Relaxed structures: TaCuAl

In TaCuAl, every Cu atom was replaced by Co, Rh or Ag. Each began in the structure of TaCuAl, and the atoms and the lattice relaxed within its symmetry.

TaCuAl (Imma), relaxed in GAM (VASP):
{"group": "Imma", "cell": {"a": 4.952, "b": 5.062, "c": 6.989}, "sites": [["Al", "4a", 0, 0, 0], ["Cu", "4d", 0.25, 0.25, 0.75], ["Ta", "4e", 0, 0.25, 0.3728]]}

TaCoAl (Imma), relaxed in PBEsol (our DFT code):
{"group": "Imma", "cell": {"a": 4.903, "b": 4.958, "c": 6.68}, "sites": [["Al", "4a", 0, 0, 0], ["Co", "4d", 0.25, 0.25, 0.75], ["Ta", "4e", 0, 0.25, 0.3811]]}

TaCoAl (Imma), relaxed in GAM (VASP):
{"group": "Imma", "cell": {"a": 4.937, "b": 4.957, "c": 6.785}, "sites": [["Al", "4a", 0, 0, 0], ["Co", "4d", 0.25, 0.25, 0.75], ["Ta", "4e", 0, 0.25, 0.3784]]}

TaCoAl (Imma), relaxed in HSE06 (our DFT code):
{"group": "Imma", "cell": {"a": 4.944, "b": 5.018, "c": 6.583}, "sites": [["Al", "4a", 0, 0, 0], ["Co", "4d", 0.25, 0.25, 0.75], ["Ta", "4e", 0, 0.25, 0.3895]]}

TaRhAl (Imma), relaxed in PBEsol (our DFT code):
{"group": "Imma", "cell": {"a": 5.03, "b": 5.189, "c": 6.869}, "sites": [["Al", "4d", 0.25, 0.25, 0.75], ["Rh", "4b", 0, 0, 0.5], ["Ta", "4e", 0, 0.25, 0.1268]]}

TaRhAl (Imma), relaxed in GAM (VASP):
{"group": "Imma", "cell": {"a": 5.036, "b": 5.218, "c": 6.991}, "sites": [["Al", "4d", 0.25, 0.25, 0.75], ["Rh", "4b", 0, 0, 0.5], ["Ta", "4e", 0, 0.25, 0.1247]]}

TaRhAl (Imma), relaxed in HSE06 (our DFT code):
{"group": "Imma", "cell": {"a": 5.071, "b": 5.205, "c": 6.836}, "sites": [["Al", "4d", 0.25, 0.25, 0.75], ["Rh", "4b", 0, 0, 0.5], ["Ta", "4e", 0, 0.25, 0.1296]]}

TaAgAl (Imma), relaxed in GAM (VASP):
{"group": "Imma", "cell": {"a": 5.232, "b": 5.25, "c": 7.263}, "sites": [["Ag", "4d", 0.25, 0.25, 0.75], ["Al", "4a", 0, 0, 0], ["Ta", "4e", 0, 0.25, 0.3686]]}

TaRhAl (Imma), held on the lattice of TaCuAl, relaxed in r2SCAN (our DFT code):
{"group": "Imma", "cell": {"a": 4.914, "b": 5.047, "c": 6.926}, "sites": [["Al", "4a", 0, 0, 0], ["Rh", "4d", 0.25, 0.25, 0.75], ["Ta", "4e", 0, 0.25, 0.3732]]}

TaRhAl (Imma), held on the lattice of TaCuAl, relaxed in PBEsol (our DFT code):
{"group": "Imma", "cell": {"a": 4.895, "b": 5.03, "c": 6.898}, "sites": [["Al", "4a", 0, 0, 0], ["Rh", "4d", 0.25, 0.25, 0.75], ["Ta", "4e", 0, 0.25, 0.3734]]}

TaRhAl (Imma), held on the lattice of TaCuAl, relaxed in GAM (VASP):
{"group": "Imma", "cell": {"a": 4.952, "b": 5.062, "c": 6.989}, "sites": [["Al", "4a", 0, 0, 0], ["Rh", "4d", 0.25, 0.25, 0.75], ["Ta", "4e", 0, 0.25, 0.3735]]}

TaRhAl (Imma), held on the lattice of TaCuAl, relaxed in HSE06 (our DFT code):
{"group": "Imma", "cell": {"a": 4.921, "b": 5.075, "c": 6.944}, "sites": [["Al", "4a", 0, 0, 0], ["Rh", "4d", 0.25, 0.25, 0.75], ["Ta", "4e", 0, 0.25, 0.373]]}
